Relaxed structures from a DFT study of an adlayer of chd on Rh(211)

They can include metastable forms and reference structures, such as a clean host or a free molecule. Learned potentials proposed many of the starting structures, and made any amorphous part.

A slab (C30H40Rh120), relaxed in rev-vdW-DF2 with the first 60 atoms held:
190
Lattice="13.4753 0 0 -2.6951 13.2031 0 0 0 27.5" pbc="T T F"
Rh 6.738 0 6
Rh -0.27 1.32 6
Rh 6.199 2.641 6
Rh -0.808 3.961 6
Rh 5.66 5.281 6
Rh -1.347 6.601 6
Rh 5.121 7.922 6
Rh -1.887 9.242 6
Rh 4.582 10.562 6
Rh -2.426 11.883 6
Rh 2.156 0.44 6.778
Rh 8.624 1.76 6.778
Rh 1.617 3.081 6.778
Rh 8.085 4.401 6.778
Rh 1.078 5.721 6.778
Rh 7.546 7.042 6.778
Rh 0.539 8.362 6.778
Rh 7.007 9.682 6.778
Rh 0 11.002 6.778
Rh 6.468 12.323 6.778
Rh 11.05 0.88 7.556
Rh 4.043 2.2 7.556
Rh 10.511 3.521 7.556
Rh 3.504 4.841 7.556
Rh 9.972 6.161 7.556
Rh 2.965 7.482 7.556
Rh 9.433 8.802 7.556
Rh 2.426 10.122 7.556
Rh 8.894 11.443 7.556
Rh 1.887 12.763 7.556
Rh 0 0 8.334
Rh 6.468 1.32 8.334
Rh -0.539 2.641 8.334
Rh 5.929 3.961 8.334
Rh -1.078 5.281 8.334
Rh 5.39 6.601 8.334
Rh -1.617 7.922 8.334
Rh 4.851 9.242 8.334
Rh -2.156 10.562 8.334
Rh 4.312 11.883 8.334
Rh 8.894 0.44 9.112
Rh 1.887 1.76 9.112
Rh 8.355 3.081 9.112
Rh 1.347 4.401 9.112
Rh 7.816 5.721 9.112
Rh 0.808 7.042 9.112
Rh 7.277 8.362 9.112
Rh 0.27 9.682 9.112
Rh 6.738 11.002 9.112
Rh -0.269 12.323 9.112
Rh 4.312 0.88 9.89
Rh 10.78 2.2 9.89
Rh 3.773 3.521 9.89
Rh 10.241 4.841 9.89
Rh 3.234 6.161 9.89
Rh 9.702 7.482 9.89
Rh 2.695 8.802 9.89
Rh 9.163 10.122 9.89
Rh 2.156 11.443 9.89
Rh 8.624 12.763 9.89
Rh 13.187 1.317 10.645
Rh 12.647 3.964 10.636
Rh 5.638 5.28 10.648
Rh 5.118 7.921 10.636
Rh 11.576 9.234 10.646
Rh 4.576 10.559 10.643
Rh 11.034 11.879 10.627
Rh 6.175 2.632 10.657
Rh 12.105 6.61 10.658
Rh 4.025 13.196 10.656
Rh 2.143 0.441 11.396
Rh 8.604 1.744 11.397
Rh 1.6 3.077 11.403
Rh 8.058 4.405 11.397
Rh 1.056 5.719 11.408
Rh 7.526 7.063 11.438
Rh 0.504 8.34 11.406
Rh -0.025 10.995 11.385
Rh 6.455 12.302 11.435
Rh 6.99 9.678 11.453
Rh 11.057 0.884 12.203
Rh 10.505 3.517 12.178
Rh 3.505 4.824 12.211
Rh 9.977 6.18 12.196
Rh 2.954 7.462 12.202
Rh 9.423 8.812 12.208
Rh 2.415 10.124 12.201
Rh 8.864 11.468 12.239
Rh 1.881 12.762 12.207
Rh 4.043 2.191 12.261
Rh 4.833 9.232 12.937
Rh 0.004 0.004 12.989
Rh 6.465 1.325 13.034
Rh -0.538 2.657 12.993
Rh 5.931 3.947 13.002
Rh -1.072 5.268 12.978
Rh 5.401 6.582 12.977
Rh 11.304 10.593 12.966
Rh 4.316 11.905 12.988
Rh 11.837 7.948 13.178
Rh 8.857 0.442 13.691
Rh 1.845 1.76 13.7
Rh 8.318 3.083 13.684
Rh 1.34 4.394 13.698
Rh 7.794 5.71 13.685
Rh 0.266 9.704 13.682
Rh -0.314 12.303 13.661
Rh 0.778 7 13.79
Rh 6.688 11.024 13.945
Rh 7.246 8.333 13.955
Rh 10.71 2.238 14.448
Rh 10.156 4.814 14.396
Rh 2.624 8.775 14.39
Rh 9.19 10.155 14.424
Rh 4.18 0.801 14.528
Rh 3.783 3.504 14.523
Rh 3.255 6.175 14.5
Rh 2.195 11.409 14.486
Rh 8.691 12.841 14.528
Rh 9.708 7.397 14.562
H 4.982 8.032 15.338
C -1.107 8.407 15.266
H 12.219 5.437 15.41
H -0.613 9.427 15.383
C 5.844 8.671 15.539
H 4.5 10.385 15.454
H 0.519 1.262 15.55
C -0.191 7.305 15.644
C 5.549 10.099 15.586
H -0.62 11.911 15.806
H 5.541 6.275 15.867
C 11.016 8.491 15.853
H -0.161 3.378 16.031
H 10.641 9.519 16.035
C 4.621 5.758 16.123
C 6.473 11.026 16.113
C -0.837 6.068 16.233
C 7.02 8.176 16.166
H 5.748 3.889 16.262
C 4.742 4.323 16.274
H 0.651 7.673 16.26
C 12.373 0.128 16.43
C 11.292 2.815 16.411
H 1.621 4.234 16.359
H 7.088 7.106 16.38
H 8.622 10.711 16.366
H 6.075 12.009 16.381
C 2.83 12.242 16.396
H 3.922 12.278 16.414
C 3.393 0.304 16.527
C 4.817 0.305 16.523
C -0.112 1.265 16.474
C 10.423 1.698 16.513
C 10.984 0.362 16.582
C 3.489 6.45 16.646
C 10.506 7.373 16.582
C 2.133 11.011 16.601
C 12.767 2.672 16.674
C 3.633 3.567 16.716
H 10.866 3.787 16.679
H -0.081 5.45 16.733
C -0.089 12.228 16.742
H 2.866 1.201 16.845
H 5.392 1.187 16.825
H 9.373 1.832 16.784
H 10.068 12.369 16.78
H 3.611 7.517 16.869
H 2.739 10.135 16.869
C 7.658 10.523 16.915
H 7.66 12.814 17.043
H 3.855 2.602 17.162
C 2.361 4.247 17.181
C 11.49 6.402 17.179
H 9.636 7.534 17.22
H 0.239 10.114 17.153
H 0.596 1.061 17.297
C 7.566 9.052 17.27
C 0.774 11.072 17.256
H 10.983 5.487 17.523
H -0.903 12.429 17.46
C 2.585 5.704 17.597
H -0.529 3.001 17.718
H 1.621 6.223 17.717
H 8.532 8.718 17.664
H 7.77 11.107 17.845
H 1.912 3.676 18.012
H 11.895 6.884 18.096
H 6.848 8.934 18.109
H 0.939 11.215 18.345
H 3.073 5.727 18.594

A slab (C30H40Rh120), relaxed in rev-vdW-DF2 with the first 60 atoms held:
190
Lattice="13.4753 0 0 -2.6951 13.2031 0 0 0 27.5" pbc="T T F"
Rh 6.738 0 6
Rh -0.27 1.32 6
Rh 6.199 2.641 6
Rh -0.808 3.961 6
Rh 5.66 5.281 6
Rh -1.347 6.601 6
Rh 5.121 7.922 6
Rh -1.887 9.242 6
Rh 4.582 10.562 6
Rh -2.426 11.883 6
Rh 2.156 0.44 6.778
Rh 8.624 1.76 6.778
Rh 1.617 3.081 6.778
Rh 8.085 4.401 6.778
Rh 1.078 5.721 6.778
Rh 7.546 7.042 6.778
Rh 0.539 8.362 6.778
Rh 7.007 9.682 6.778
Rh 0 11.002 6.778
Rh 6.468 12.323 6.778
Rh 11.05 0.88 7.556
Rh 4.043 2.2 7.556
Rh 10.511 3.521 7.556
Rh 3.504 4.841 7.556
Rh 9.972 6.161 7.556
Rh 2.965 7.482 7.556
Rh 9.433 8.802 7.556
Rh 2.426 10.122 7.556
Rh 8.894 11.443 7.556
Rh 1.887 12.763 7.556
Rh 0 0 8.334
Rh 6.468 1.32 8.334
Rh -0.539 2.641 8.334
Rh 5.929 3.961 8.334
Rh -1.078 5.281 8.334
Rh 5.39 6.601 8.334
Rh -1.617 7.922 8.334
Rh 4.851 9.242 8.334
Rh -2.156 10.562 8.334
Rh 4.312 11.883 8.334
Rh 8.894 0.44 9.112
Rh 1.887 1.76 9.112
Rh 8.355 3.081 9.112
Rh 1.347 4.401 9.112
Rh 7.816 5.721 9.112
Rh 0.808 7.042 9.112
Rh 7.277 8.362 9.112
Rh 0.27 9.682 9.112
Rh 6.738 11.002 9.112
Rh -0.269 12.323 9.112
Rh 4.312 0.88 9.89
Rh 10.78 2.2 9.89
Rh 3.773 3.521 9.89
Rh 10.241 4.841 9.89
Rh 3.234 6.161 9.89
Rh 9.702 7.482 9.89
Rh 2.695 8.802 9.89
Rh 9.163 10.122 9.89
Rh 2.156 11.443 9.89
Rh 8.624 12.763 9.89
Rh 13.187 1.318 10.638
Rh 12.646 3.967 10.633
Rh 5.634 5.279 10.648
Rh 11.581 9.233 10.64
Rh 11.041 11.879 10.62
Rh 6.173 2.631 10.662
Rh 12.103 6.61 10.656
Rh 5.109 7.927 10.654
Rh 4.572 10.553 10.661
Rh 4.024 13.194 10.66
Rh 2.141 0.436 11.395
Rh 8.602 1.751 11.397
Rh 1.6 3.081 11.399
Rh 8.056 4.401 11.398
Rh 1.056 5.724 11.413
Rh 7.519 7.049 11.407
Rh 0.512 8.337 11.409
Rh 6.978 9.689 11.441
Rh -0.021 10.989 11.388
Rh 6.455 12.312 11.421
Rh 11.048 0.89 12.202
Rh 10.497 3.52 12.189
Rh 3.507 4.816 12.218
Rh 9.967 6.185 12.199
Rh 2.955 7.454 12.22
Rh 9.421 8.815 12.185
Rh 2.423 10.134 12.217
Rh 8.868 11.467 12.222
Rh 1.889 12.766 12.212
Rh 4.049 2.185 12.254
Rh 11.294 10.588 12.946
Rh 0.003 0.005 12.977
Rh -0.53 2.656 12.972
Rh 5.921 3.945 13.012
Rh 12.389 5.265 12.97
Rh 5.397 6.583 12.977
Rh 4.322 11.92 12.983
Rh 6.472 1.326 13.051
Rh 4.871 9.233 13.114
Rh 11.835 7.943 13.157
Rh -0.328 12.28 13.649
Rh 8.9 0.47 13.698
Rh 1.835 1.763 13.674
Rh 8.322 3.082 13.694
Rh 1.321 4.404 13.696
Rh 7.783 5.706 13.687
Rh 0.276 9.68 13.681
Rh 0.757 6.98 13.82
Rh 7.276 8.335 13.774
Rh 6.759 11.076 13.904
Rh 10.135 4.825 14.402
Rh 2.594 8.765 14.429
Rh 9.184 10.144 14.422
Rh 4.12 0.79 14.532
Rh 10.807 2.259 14.464
Rh 3.701 3.481 14.515
Rh 3.281 6.163 14.53
Rh 2.151 11.413 14.515
Rh 9.655 7.426 14.552
Rh 8.754 12.832 14.56
C -1.14 8.4 15.234
C 5.07 9.242 15.221
H 11.973 5.464 15.412
H -0.58 9.385 15.365
C 5.352 10.643 15.506
H 4.516 11.341 15.454
H 5.843 7.294 15.578
C 6.177 8.324 15.57
C -0.305 7.254 15.652
H 4.066 8.905 15.662
H -0.781 11.726 15.674
H 0.147 0.655 15.751
C 10.983 8.584 15.791
H 10.673 9.646 15.92
H 12.835 2.977 16.024
C 12.583 0.799 16.069
H 1.329 4.389 16.1
C 6.576 11.064 16.077
C 12.104 2.173 16.151
H 5.524 5.887 16.15
C -1.057 6.076 16.244
C 4.515 5.499 16.267
H 0.542 7.579 16.284
C 3.065 0.248 16.425
C 4.449 4.066 16.421
H 8.488 10.053 16.387
H 6.605 12.101 16.406
C 2.592 12.383 16.498
C 4.473 0.378 16.591
H 9.17 1.017 16.607
H 2.417 1.093 16.644
C 10.789 2.455 16.622
H 5.388 3.518 16.551
C 10.384 7.556 16.581
C 1.993 11.095 16.637
C -0.324 12.116 16.623
H 3.669 12.519 16.618
C 3.197 3.456 16.662
C 3.424 6.322 16.676
C 9.167 12.966 16.718
H -0.371 5.396 16.765
C 7.458 10.096 16.834
H 10.566 3.486 16.91
C 6.866 8.694 16.871
H 2.653 10.275 16.945
H 4.934 1.29 16.981
C 1.972 4.279 17.003
H 3.66 7.356 16.951
H 9.719 12.051 16.964
H 3.222 2.463 17.093
H 7.62 7.94 17.134
H 0.155 10.047 17.119
C 11.275 6.492 17.174
H 9.553 7.856 17.228
C 0.599 11.049 17.219
C 9.96 1.375 17.294
H -1.194 12.279 17.285
H 10.685 5.606 17.464
C 2.344 5.674 17.511
H 1.453 6.315 17.578
C 10.837 0.201 17.748
H 1.361 3.742 17.75
H 6.095 8.662 17.672
H 7.63 10.476 17.858
H 11.697 6.903 18.116
H 7.514 12.572 18.095
H 9.434 1.804 18.164
H 0.689 11.238 18.309
H 2.736 5.583 18.546
H 11.417 0.525 18.637

A slab (C30H40Rh120), relaxed in rev-vdW-DF2 with the first 60 atoms held:
190
Lattice="13.4753 0 0 -2.6951 13.2031 0 0 0 27.5" pbc="T T F"
Rh 6.738 0 6
Rh -0.27 1.32 6
Rh 6.199 2.641 6
Rh -0.808 3.961 6
Rh 5.66 5.281 6
Rh -1.347 6.601 6
Rh 5.121 7.922 6
Rh -1.887 9.242 6
Rh 4.582 10.562 6
Rh -2.426 11.883 6
Rh 2.156 0.44 6.778
Rh 8.624 1.76 6.778
Rh 1.617 3.081 6.778
Rh 8.085 4.401 6.778
Rh 1.078 5.721 6.778
Rh 7.546 7.042 6.778
Rh 0.539 8.362 6.778
Rh 7.007 9.682 6.778
Rh 0 11.002 6.778
Rh 6.468 12.323 6.778
Rh 11.05 0.88 7.556
Rh 4.043 2.2 7.556
Rh 10.511 3.521 7.556
Rh 3.504 4.841 7.556
Rh 9.972 6.161 7.556
Rh 2.965 7.482 7.556
Rh 9.433 8.802 7.556
Rh 2.426 10.122 7.556
Rh 8.894 11.443 7.556
Rh 1.887 12.763 7.556
Rh 0 0 8.334
Rh 6.468 1.32 8.334
Rh -0.539 2.641 8.334
Rh 5.929 3.961 8.334
Rh -1.078 5.281 8.334
Rh 5.39 6.601 8.334
Rh -1.617 7.922 8.334
Rh 4.851 9.242 8.334
Rh -2.156 10.562 8.334
Rh 4.312 11.883 8.334
Rh 8.894 0.44 9.112
Rh 1.887 1.76 9.112
Rh 8.355 3.081 9.112
Rh 1.347 4.401 9.112
Rh 7.816 5.721 9.112
Rh 0.808 7.042 9.112
Rh 7.277 8.362 9.112
Rh 0.27 9.682 9.112
Rh 6.738 11.002 9.112
Rh -0.269 12.323 9.112
Rh 4.312 0.88 9.89
Rh 10.78 2.2 9.89
Rh 3.773 3.521 9.89
Rh 10.241 4.841 9.89
Rh 3.234 6.161 9.89
Rh 9.702 7.482 9.89
Rh 2.695 8.802 9.89
Rh 9.163 10.122 9.89
Rh 2.156 11.443 9.89
Rh 8.624 12.763 9.89
Rh 12.649 3.962 10.64
Rh 11.585 9.234 10.634
Rh 11.044 11.881 10.623
Rh 13.187 1.317 10.65
Rh 6.171 2.631 10.66
Rh 5.632 5.282 10.653
Rh 12.109 6.604 10.653
Rh 5.108 7.924 10.653
Rh 4.573 10.552 10.654
Rh 4.022 13.193 10.654
Rh 2.148 0.444 11.399
Rh 8.603 1.741 11.395
Rh 1.602 3.078 11.404
Rh 8.055 4.396 11.39
Rh 1.056 5.719 11.418
Rh 7.531 7.05 11.406
Rh 0.509 8.338 11.407
Rh 6.982 9.675 11.437
Rh -0.019 10.995 11.39
Rh 6.454 12.305 11.417
Rh 11.059 0.879 12.202
Rh 10.506 3.507 12.182
Rh 3.499 4.845 12.233
Rh 9.98 6.179 12.195
Rh 2.95 7.459 12.222
Rh 9.431 8.818 12.178
Rh 2.418 10.126 12.204
Rh 8.875 11.463 12.213
Rh 1.884 12.764 12.213
Rh 4.042 2.2 12.27
Rh 11.303 10.604 12.943
Rh 0.005 0.007 12.994
Rh 6.466 1.321 13.034
Rh 12.931 2.643 13.012
Rh 5.925 3.947 13.012
Rh 12.395 5.256 12.97
Rh 5.4 6.576 12.972
Rh 4.318 11.899 12.983
Rh 11.836 7.952 13.134
Rh 4.871 9.248 13.101
Rh 8.86 0.432 13.685
Rh 1.85 1.763 13.707
Rh 8.312 3.082 13.679
Rh 1.322 4.366 13.703
Rh 7.806 5.694 13.666
Rh 0.271 9.693 13.683
Rh -0.312 12.307 13.666
Rh 0.743 7.001 13.815
Rh 7.327 8.327 13.837
Rh 6.727 11.012 13.833
Rh 10.152 4.806 14.399
Rh 2.598 8.767 14.429
Rh 9.208 10.166 14.417
Rh 4.193 0.806 14.528
Rh 10.687 2.23 14.469
Rh 9.707 7.412 14.537
Rh 2.161 11.41 14.5
Rh 8.634 12.783 14.507
Rh 3.809 3.504 14.55
Rh 3.131 6.138 14.556
C -1.169 8.462 15.201
C 5.066 9.227 15.191
H 5.494 7.079 15.274
H -0.622 9.461 15.334
H 11.936 5.548 15.386
C 5.931 8.067 15.423
H 0.194 1.249 15.647
C -0.326 7.325 15.629
C 5.683 10.511 15.622
H 4.96 11.327 15.634
H 4.024 9.062 15.665
C 10.956 8.635 15.774
H -0.733 12.085 15.771
H 10.637 9.697 15.912
C 7.196 8.157 16.05
H 5.722 4.711 16.129
H 1.259 4.322 16.169
C -1.072 6.146 16.216
C 4.642 4.693 16.303
H 7.651 7.207 16.349
H 0.493 7.666 16.285
C 10.179 1.542 16.447
C 4.822 0.229 16.534
C 10.733 0.197 16.511
C 3.407 0.353 16.521
C 11.048 2.665 16.529
C 3.96 5.958 16.512
H 8.419 9.927 16.473
C 2.737 12.122 16.46
C 9.439 13.175 16.494
C 13.108 1.127 16.601
H 9.103 1.659 16.603
H -0.38 3.288 16.605
C 10.387 7.604 16.581
C 1.939 10.949 16.604
H 3.817 12.082 16.599
C 3.997 3.487 16.695
H -0.384 5.458 16.707
C 2.556 5.984 16.677
C -0.178 12.344 16.715
H 5.475 1.056 16.824
H 2.972 1.292 16.845
H 10.592 3.621 16.814
H 4.542 6.837 16.784
H 7.363 12.606 16.814
C 7.543 9.366 16.89
H 2.461 10.026 16.886
H 9.801 12.206 16.853
C 12.469 2.472 16.988
H 4.66 2.667 16.964
C 1.817 4.717 17.045
H 2.126 6.922 17.035
C 6.362 10.319 16.974
H -0.044 10.205 17.087
C 11.29 6.558 17.174
H 9.549 7.888 17.224
C 0.57 11.109 17.219
H 0.394 0.876 17.357
H -0.979 12.599 17.429
C 2.757 3.628 17.546
H 10.71 5.674 17.49
H 6.652 11.261 17.453
H 2.196 2.686 17.635
H 5.603 9.87 17.651
H 1.074 4.939 17.829
H 7.851 9.039 17.899
H 12.467 2.569 18.094
H 11.734 6.982 18.101
H 0.722 11.215 18.314
H 3.09 3.883 18.574

A slab (C36H48Rh120), relaxed in rev-vdW-DF2 with the first 60 atoms held:
204
Lattice="13.4753 0 0 -2.6951 13.2031 0 0 0 27.5" pbc="T T F"
Rh 6.738 0 6
Rh -0.27 1.32 6
Rh 6.199 2.641 6
Rh -0.808 3.961 6
Rh 5.66 5.281 6
Rh -1.347 6.601 6
Rh 5.121 7.922 6
Rh -1.887 9.242 6
Rh 4.582 10.562 6
Rh -2.426 11.883 6
Rh 2.156 0.44 6.778
Rh 8.624 1.76 6.778
Rh 1.617 3.081 6.778
Rh 8.085 4.401 6.778
Rh 1.078 5.721 6.778
Rh 7.546 7.042 6.778
Rh 0.539 8.362 6.778
Rh 7.007 9.682 6.778
Rh 0 11.002 6.778
Rh 6.468 12.323 6.778
Rh 11.05 0.88 7.556
Rh 4.043 2.2 7.556
Rh 10.511 3.521 7.556
Rh 3.504 4.841 7.556
Rh 9.972 6.161 7.556
Rh 2.965 7.482 7.556
Rh 9.433 8.802 7.556
Rh 2.426 10.122 7.556
Rh 8.894 11.443 7.556
Rh 1.887 12.763 7.556
Rh 0 0 8.334
Rh 6.468 1.32 8.334
Rh -0.539 2.641 8.334
Rh 5.929 3.961 8.334
Rh -1.078 5.281 8.334
Rh 5.39 6.601 8.334
Rh -1.617 7.922 8.334
Rh 4.851 9.242 8.334
Rh -2.156 10.562 8.334
Rh 4.312 11.883 8.334
Rh 8.894 0.44 9.112
Rh 1.887 1.76 9.112
Rh 8.355 3.081 9.112
Rh 1.347 4.401 9.112
Rh 7.816 5.721 9.112
Rh 0.808 7.042 9.112
Rh 7.277 8.362 9.112
Rh 0.27 9.682 9.112
Rh 6.738 11.002 9.112
Rh -0.269 12.323 9.112
Rh 4.312 0.88 9.89
Rh 10.78 2.2 9.89
Rh 3.773 3.521 9.89
Rh 10.241 4.841 9.89
Rh 3.234 6.161 9.89
Rh 9.702 7.482 9.89
Rh 2.695 8.802 9.89
Rh 9.163 10.122 9.89
Rh 2.156 11.443 9.89
Rh 8.624 12.763 9.89
Rh 13.186 1.319 10.627
Rh 12.653 3.972 10.627
Rh 11.58 9.231 10.634
Rh 11.044 11.879 10.61
Rh 6.184 2.636 10.664
Rh 5.644 5.278 10.652
Rh 12.103 6.605 10.657
Rh 5.117 7.919 10.657
Rh 4.579 10.549 10.657
Rh 4.026 13.192 10.655
Rh 2.145 0.441 11.39
Rh 8.608 1.76 11.432
Rh 1.597 3.079 11.386
Rh 1.062 5.732 11.402
Rh 0.512 8.346 11.405
Rh 6.976 9.671 11.448
Rh -0.019 10.993 11.387
Rh 6.456 12.307 11.42
Rh 8.065 4.395 11.475
Rh 7.518 7.024 11.451
Rh 11.048 0.876 12.196
Rh 4.056 2.195 12.24
Rh 10.499 3.492 12.205
Rh 3.507 4.829 12.197
Rh 9.955 6.186 12.214
Rh 2.966 7.484 12.195
Rh 9.411 8.8 12.18
Rh 2.425 10.15 12.218
Rh 8.864 11.438 12.198
Rh 1.887 12.775 12.216
Rh 0.01 0.006 12.935
Rh 11.295 10.599 12.933
Rh 6.468 1.299 13.012
Rh -0.536 2.658 12.951
Rh 5.896 3.95 12.988
Rh 12.376 5.272 12.963
Rh 5.373 6.562 12.998
Rh 4.327 11.908 12.981
Rh 11.845 7.954 13.125
Rh 4.868 9.213 13.109
Rh 8.929 0.427 13.688
Rh 1.857 1.771 13.655
Rh 1.287 4.404 13.667
Rh 0.276 9.71 13.69
Rh -0.312 12.301 13.655
Rh 0.746 7.011 13.792
Rh 7.262 8.305 13.812
Rh 8.273 3.018 13.868
Rh 7.79 5.704 13.887
Rh 6.742 11.038 13.919
Rh 10.211 4.793 14.421
Rh 2.603 8.768 14.435
Rh 9.168 10.127 14.399
Rh 4.169 0.846 14.527
Rh 10.959 2.198 14.543
Rh 3.082 6.127 14.492
Rh 2.142 11.446 14.528
Rh 8.775 12.757 14.538
Rh 3.566 3.536 14.552
Rh 9.728 7.48 14.563
C -1.07 8.52 15.183
C 5.022 9.175 15.215
H 0.457 0.264 15.37
H 5.481 3.892 15.415
H -0.504 9.515 15.355
H 4.498 11.277 15.418
H 11.927 5.621 15.538
C 5.329 10.579 15.497
H 5.729 7.197 15.604
C -0.26 7.372 15.634
C 6.102 8.228 15.587
H -0.195 2.591 15.7
C 11.044 8.732 15.717
H 4.015 8.844 15.687
C 12.947 0.436 15.819
C 7.289 2.759 15.805
H 10.738 9.802 15.769
H -0.705 12.138 15.786
H 7.056 1.692 15.867
C 12.552 1.826 15.976
C 8.639 3.12 16.03
C 7.98 5.489 16.032
C 6.544 10.995 16.097
C 9.069 4.502 16.151
H 9.322 2.342 16.331
C 6.209 3.695 16.252
H 0.917 4.226 16.253
C -1.025 6.25 16.304
H 0.6 7.687 16.252
H 8.3 6.472 16.39
H 8.414 9.927 16.431
H 6.587 12.032 16.442
C 3.305 0.521 16.534
C 3.037 4.172 16.526
C 3.297 5.633 16.537
C 2.693 12.379 16.479
C 4.721 0.458 16.567
H 4.359 5.895 16.608
C 10.472 7.781 16.608
H 3.779 12.396 16.594
C 9.608 12.622 16.571
C 11.421 2.164 16.741
C 1.958 11.17 16.66
H 10.148 11.675 16.68
C -0.219 12.47 16.742
H 2.84 1.456 16.846
C 6.751 5.013 16.775
H -0.328 5.587 16.826
H 5.979 5.787 16.804
H 5.305 1.318 16.896
H 9.875 4.695 16.876
C 6.752 8.62 16.907
C 7.386 10.004 16.868
H 1.475 2.745 17.039
H 5.625 3.2 17.046
C 1.637 3.831 16.996
H 2.529 10.283 16.962
H 9.756 0.792 17.073
H 11.335 3.201 17.078
H 3.793 3.587 17.078
H 7.482 7.872 17.245
H 9.641 8.13 17.233
H 0.014 10.355 17.184
C 11.402 6.795 17.272
C 0.588 11.29 17.288
H -1.062 12.701 17.415
C 2.506 6.465 17.455
H 2.721 7.539 17.475
C 10.694 1.109 17.565
H 5.947 8.627 17.675
H 7.059 4.865 17.834
H 10.846 5.976 17.757
C 8.838 13.055 17.797
H 7.542 10.375 17.896
H 11.915 7.332 18.098
H 8.2 12.251 18.19
C 1.63 5.941 18.337
C 1.327 4.469 18.359
H 0.741 11.438 18.378
H 10.39 1.545 18.531
H 12.286 0.056 18.587
H 0.268 4.291 18.621
H 1.139 6.588 19.07
H 1.915 3.973 19.158
